Relaxed surfaces of ScTi2N2 (C2/m)

Miller indices refer to the conventional cell with roughly a = 13.1 Å, b = 3.1 Å, c = 6.3 Å, beta = 105.5°. A slab's termination, or an adsorbate's site, needn't be the most stable one. Unless it was free, the lattice is the bulk crystal's, which may come from another functional.

A (100) slab (12 N, 6 Sc and 12 Ti atoms), relaxed in r2SCAN with the first 12 atoms held:
30
Lattice="3.1046 0 0 0 6.3429 0 0 0 31.5369" pbc="T T F"
Ti 1.552 4.315 11.699
N 1.552 1.27 13.644
Sc 0 2.864 13.717
Sc 0 6.036 13.717
N 1.552 4.458 13.79
Ti 1.552 1.413 15.735
N 0 2.842 15.857
Ti 1.552 4.238 15.888
Ti 0 6.094 17.74
N 1.552 1.147 17.771
Ti 0 2.576 17.893
N 0 5.874 19.838
N 0 2.976 7.521
Sc 1.552 4.597 7.504
Sc 1.552 1.402 7.591
N 0 6.187 7.617
Ti 0 3.154 9.568
N 1.552 4.563 9.608
Ti 0 5.963 9.727
Ti 1.552 1.482 11.549
N 0 2.883 11.593
Sc 1.552 1.115 19.915
Sc 1.552 4.306 19.908
N 0 2.723 19.964
N 1.552 1.121 22.048
Ti 0 2.526 22.029
Ti 0 6.028 21.962
Ti 1.552 4.421 23.755
Ti 1.552 0.812 24.029
N 0 5.766 24.099

A (11-2) slab (20 N, 10 Sc and 20 Ti atoms), relaxed in r2SCAN:
50
Lattice="6.6183 0 0 3.1234 8.3085 0 0 0 24.0313" pbc="T T F"
N 4.589 0.748 7.545
N 7.316 2.094 7.55
N 2.395 6.198 7.519
Sc 8.136 4.149 7.628
Ti 7.129 7.095 7.616
N 5.169 7.572 7.556
Sc 3.13 8.3 7.606
Ti 4.4 5.708 7.691
Ti 2.624 1.237 7.795
Ti 5.349 2.643 7.766
Ti 4.705 0.725 9.703
Ti 5.131 7.64 9.724
Sc 7.342 2.029 9.823
N 5.338 2.763 9.81
N 8.069 4.143 9.758
Sc 8.927 6.204 9.804
N 3.128 8.245 9.797
N 2.732 1.308 9.852
Ti 3.36 3.311 9.903
Ti 6.024 4.739 9.867
Ti 2.753 1.4 11.912
Ti 5.433 2.82 11.881
N 7.355 1.996 12.028
N 3.462 3.356 12.042
Sc 8.075 4.093 12.016
N 6.069 4.83 11.989
N 8.795 6.19 12.003
Sc 9.636 8.247 12.016
Ti 6.778 6.786 12.12
Ti 4.098 5.366 12.151
Ti 6.171 4.875 14.128
Sc 7.222 1.982 14.227
Ti 3.507 3.447 14.164
N 4.193 5.423 14.221
Sc 8.807 6.157 14.208
N 6.799 6.878 14.18
N 9.527 8.25 14.234
Ti 4.4 0.545 14.307
N 8.08 4.043 14.273
Ti 4.826 7.46 14.328
Ti 6.907 6.949 16.236
Ti 5.131 2.478 16.34
Ti 4.182 5.543 16.265
Ti 2.402 1.09 16.416
Sc 8.013 4.037 16.403
Sc 9.524 8.194 16.426
N 4.362 0.614 16.475
N 7.136 1.988 16.512
N 8.834 6.092 16.481
N 4.942 7.438 16.486

A (001) slab (24 N, 12 Sc and 24 Ti atoms), relaxed in r2SCAN:
60
Lattice="6.2093 0 0 1.5523 6.4337 0 0 0 33.2201" pbc="T T F"
Sc 6.217 0.937 7.588
Ti 1.46 3.379 8.642
Ti 4.745 3.352 8.657
N 1.507 1.364 8.94
N 4.706 1.358 8.95
Ti 3.092 5.83 9.65
Ti 6.222 5.846 9.671
N 3.1 3.775 9.892
N 6.214 3.788 9.976
Sc 3.1 1.712 10.467
Sc 6.213 1.718 10.578
N 4.652 6.088 11.042
N 1.557 6.075 11.075
Ti 1.559 4.055 11.345
Ti 4.652 4.055 11.341
N 1.564 2.068 12.068
N 4.647 2.075 12.066
Ti 1.563 0.005 12.415
Ti 4.649 0.009 12.424
Sc 3.106 2.58 13.548
Sc 6.21 2.586 13.559
Ti 1.552 5.147 14.703
Ti 4.658 5.146 14.697
N 1.552 3.069 15.057
N 4.657 3.068 15.057
Ti 1.551 1.095 15.758
Ti 4.658 1.095 15.758
N 3.105 5.497 16.054
N 6.209 5.497 16.057
Sc 3.105 3.429 16.609
Sc 6.209 3.43 16.612
N 3.105 1.362 17.163
N 6.209 1.362 17.166
Ti 1.553 5.764 17.462
Ti 4.656 5.765 17.462
N 1.552 3.791 18.164
N 4.657 3.791 18.163
Ti 1.553 1.713 18.517
Ti 4.656 1.713 18.523
Sc 3.104 4.273 19.661
Sc 6.208 4.279 19.672
Ti 3.113 0.416 20.797
Ti 6.198 0.42 20.805
N 1.541 4.791 21.152
N 4.667 4.784 21.154
Ti 1.546 2.804 21.875
Ti 4.662 2.804 21.879
N 1.548 0.784 22.145
N 4.661 0.771 22.178
Sc 3.101 5.142 22.642
Sc 6.214 5.148 22.753
N 3.1 3.071 23.244
N 6.214 3.084 23.328
Ti 3.092 1.014 23.549
Ti 6.222 1.029 23.57
N 1.598 5.496 24.28
N 4.608 5.501 24.27
Ti 1.645 3.481 24.578
Ti 4.569 3.507 24.563
Sc 3.097 5.923 25.632
